Relaxed surfaces of Sm11Mg9Ni4 (Cmmm)

Miller indices refer to the conventional cell with roughly a = 14.8 Å, b = 22.4 Å, c = 3.7 Å. A slab's termination, or an adsorbate's site, needn't be the most stable one. Unless it was free, the lattice is the bulk crystal's, which may come from another functional.

A (110) slab (18 Mg, 8 Ni and 22 Sm atoms, net moment 0.8 μB), relaxed in RPBE with the first 35 atoms held:
48
Lattice="3.7354 0 0 0 13.5987 0 0 0 40.4402" pbc="T T F"
Sm 0 1.279 11.345
Sm 0 7.268 11.908
Ni 1.868 9.37 12.319
Mg 1.868 12.485 12.932
Ni 1.868 2.001 13.544
Sm 0 4.104 13.956
Sm 0 10.093 14.518
Mg 1.868 7.088 14.623
Sm 0 0.446 15.279
Ni 1.868 11.841 16.036
Mg 1.868 3.132 16.448
Sm 0 6.002 17.233
Mg 1.868 8.83 17.247
Sm 0 11.406 18.133
Mg 1.868 0.482 18.208
Sm 0 3.048 19.196
Mg 1.868 5.614 20.183
Sm 0 8.288 20.258
Mg 1.868 10.864 21.144
Sm 0 0.094 21.158
Mg 1.868 2.964 21.943
Ni 1.868 7.854 22.355
Sm 0 5.65 23.112
Mg 1.868 12.606 23.768
Sm 0 9.602 23.873
Sm 0 1.992 24.435
Ni 1.868 4.095 24.847
Mg 1.868 7.209 25.459
Ni 1.868 10.324 26.072
Sm 0 12.427 26.483
Sm 0 4.817 27.046
Mg 1.868 1.813 27.151
Sm 0 8.769 27.807
Ni 1.868 6.565 28.564
Mg 1.868 11.455 28.976
Sm 0 13.178 7.97
Mg 1.868 2.36 8.608
Sm 0 5.301 8.696
Mg 1.868 8.228 9.289
Ni 1.868 13.14 9.898
Sm 0 10.857 10.699
Mg 1.868 4.257 11.21
Sm 0 0.716 29.631
Mg 1.868 3.491 29.794
Sm 0 6.176 30.548
Mg 1.868 8.94 30.76
Sm 0 11.563 31.761
Mg 1.868 1.004 32.273

A (110) slab (18 Mg, 8 Ni and 22 Sm atoms, net moment 0.8 μB), relaxed in RPBE with the first 25 atoms held:
48
Lattice="3.7354 0 0 0 13.5987 0 0 0 40.4402" pbc="T T F"
Sm 0 13.178 6.72
Mg 1.868 2.36 7.358
Sm 0 5.301 7.446
Mg 1.868 8.228 8.039
Ni 1.868 13.14 8.648
Sm 0 10.857 9.449
Mg 1.868 4.257 9.96
Sm 0 1.279 10.095
Sm 0 7.268 10.658
Ni 1.868 9.37 11.069
Mg 1.868 12.485 11.682
Ni 1.868 2.001 12.294
Sm 0 4.104 12.706
Sm 0 10.093 13.268
Mg 1.868 7.088 13.373
Sm 0 0.446 14.029
Ni 1.868 11.841 14.786
Mg 1.868 3.132 15.198
Sm 0 6.002 15.983
Mg 1.868 8.83 15.997
Sm 0 11.406 16.883
Mg 1.868 0.482 16.958
Sm 0 3.048 17.946
Mg 1.868 5.614 18.933
Sm 0 8.288 19.008
Sm 0 0.094 19.904
Mg 1.868 10.867 19.895
Mg 1.868 2.972 20.686
Ni 1.868 7.847 21.104
Sm 0 5.652 21.876
Mg 1.868 12.602 22.522
Sm 0 9.593 22.631
Sm 0 1.98 23.158
Ni 1.868 4.078 23.599
Mg 1.868 7.221 24.218
Ni 1.868 10.304 24.826
Sm 0 12.407 25.247
Mg 1.868 1.879 25.83
Sm 0 4.843 25.809
Sm 0 8.77 26.561
Ni 1.868 6.555 27.429
Mg 1.868 11.462 27.821
Sm 0 0.75 28.341
Mg 1.868 3.531 28.52
Sm 0 6.18 29.388
Mg 1.868 8.954 29.544
Sm 0 11.612 30.565
Mg 1.868 1.05 30.989

A (110) slab (18 Mg, 8 Ni and 22 Sm atoms, net moment 0.8 μB), relaxed in RPBE with the first 25 atoms held:
48
Lattice="3.7354 0 0 0 13.5987 0 0 0 40.4402" pbc="T T F"
Mg 1.868 1.004 6.917
Sm 0 11.563 7.43
Mg 1.868 8.94 8.43
Sm 0 6.176 8.642
Mg 1.868 3.491 9.396
Sm 0 0.716 9.559
Mg 1.868 11.455 10.214
Ni 1.868 6.565 10.626
Sm 0 8.769 11.383
Mg 1.868 1.813 12.039
Sm 0 4.817 12.144
Sm 0 12.427 12.707
Ni 1.868 10.324 13.118
Mg 1.868 7.209 13.731
Ni 1.868 4.095 14.343
Sm 0 1.992 14.755
Sm 0 9.602 15.317
Mg 1.868 12.606 15.423
Sm 0 5.65 16.079
Ni 1.868 7.854 16.835
Mg 1.868 2.964 17.247
Sm 0 0.094 18.032
Mg 1.868 10.864 18.046
Sm 0 8.288 18.933
Mg 1.868 5.614 19.008
Sm 0 3.059 20.006
Mg 1.868 0.476 20.952
Sm 0 11.39 21.037
Mg 1.868 8.813 21.941
Sm 0 6.013 21.997
Mg 1.868 3.144 22.764
Ni 1.868 11.82 23.125
Sm 0 0.435 23.865
Sm 0 10.053 24.621
Mg 1.868 7.076 24.664
Sm 0 4.112 25.273
Ni 1.868 1.984 25.566
Mg 1.868 12.438 26.151
Ni 1.868 9.28 26.799
Sm 0 7.212 27.467
Sm 0 1.201 27.72
Mg 1.868 4.192 28.026
Sm 0 10.79 28.4
Ni 1.868 13.056 29.186
Mg 1.868 8.248 30.055
Mg 1.868 2.264 30.516
Sm 0 5.225 30.555
Sm 0 13.078 31.117

A (110) slab with S added as an adsorbate (36 Mg, 16 Ni, 1 S and 44 Sm atoms, net moment 1.4 μB), relaxed in RPBE with the first 50 atoms held:
97
Lattice="7.4709 0 0 0 13.5987 0 0 0 40.4402" pbc="T T F"
Mg 1.868 1.004 6.917
Mg 5.603 1.004 6.917
Sm 0 11.563 7.43
Sm 3.735 11.563 7.43
Mg 1.868 8.94 8.43
Mg 5.603 8.94 8.43
Sm 0 6.176 8.642
Sm 3.735 6.176 8.642
Mg 1.868 3.491 9.396
Mg 5.603 3.491 9.396
Sm 0 0.716 9.559
Sm 3.735 0.716 9.559
Mg 1.868 11.455 10.214
Mg 5.603 11.455 10.214
Ni 1.868 6.565 10.626
Ni 5.603 6.565 10.626
Sm 0 8.769 11.383
Sm 3.735 8.769 11.383
Mg 1.868 1.813 12.039
Mg 5.603 1.813 12.039
Sm 0 4.817 12.144
Sm 3.735 4.817 12.144
Sm 0 12.427 12.707
Sm 3.735 12.427 12.707
Ni 1.868 10.324 13.118
Ni 5.603 10.324 13.118
Mg 1.868 7.209 13.731
Mg 5.603 7.209 13.731
Ni 1.868 4.095 14.343
Ni 5.603 4.095 14.343
Sm 0 1.992 14.755
Sm 3.735 1.992 14.755
Sm 0 9.602 15.317
Sm 3.735 9.602 15.317
Mg 1.868 12.606 15.423
Mg 5.603 12.606 15.423
Sm 0 5.65 16.079
Sm 3.735 5.65 16.079
Ni 1.868 7.854 16.835
Ni 5.603 7.854 16.835
Mg 1.868 2.964 17.247
Mg 5.603 2.964 17.247
Sm 0 0.094 18.032
Sm 3.735 0.094 18.032
Mg 1.868 10.864 18.046
Mg 5.603 10.864 18.046
Sm 0 8.288 18.933
Sm 3.735 8.288 18.933
Mg 1.868 5.614 19.008
Mg 5.603 5.614 19.008
Sm 0 3.059 20.002
Sm 3.736 3.059 20.002
Mg 1.868 0.477 20.951
Mg 5.603 0.475 20.951
Sm 0 11.393 21.041
Sm 3.735 11.393 21.041
Mg 1.868 8.813 21.946
Mg 5.603 8.815 21.942
Sm 0 6.011 21.989
Sm 3.735 6.011 21.989
Mg 1.868 3.146 22.759
Mg 5.603 3.14 22.758
Ni 1.868 11.811 23.127
Ni 5.603 11.827 23.118
Sm 0.003 0.438 23.856
Sm 3.733 0.438 23.856
Sm 3.737 10.041 24.632
Sm 7.47 10.041 24.632
Mg 1.868 7.077 24.653
Mg 5.603 7.074 24.661
Sm 0.001 4.104 25.265
Sm 3.735 4.104 25.265
Ni 5.603 1.984 25.542
Ni 1.868 1.994 25.558
Mg 1.868 12.443 26.176
Mg 5.603 12.435 26.159
Ni 1.868 9.297 26.819
Ni 5.603 9.283 26.775
Sm 0.01 7.241 27.457
Sm 3.725 7.241 27.457
Sm 3.741 1.199 27.727
Sm 7.465 1.199 27.727
Mg 1.868 4.184 28.015
Mg 5.603 4.214 28.017
Sm 3.738 10.821 28.447
Sm 7.468 10.821 28.447
Ni 1.868 13.176 29.155
Ni 5.603 13.106 29.278
Mg 5.603 8.18 30.022
Mg 1.868 8.342 30.052
Mg 1.868 2.306 30.504
Mg 5.603 2.305 30.48
Sm 0.005 5.225 30.541
Sm 3.73 5.225 30.541
S 1.868 10.983 30.793
Sm 0.041 13.14 31.188
Sm 3.694 13.14 31.188
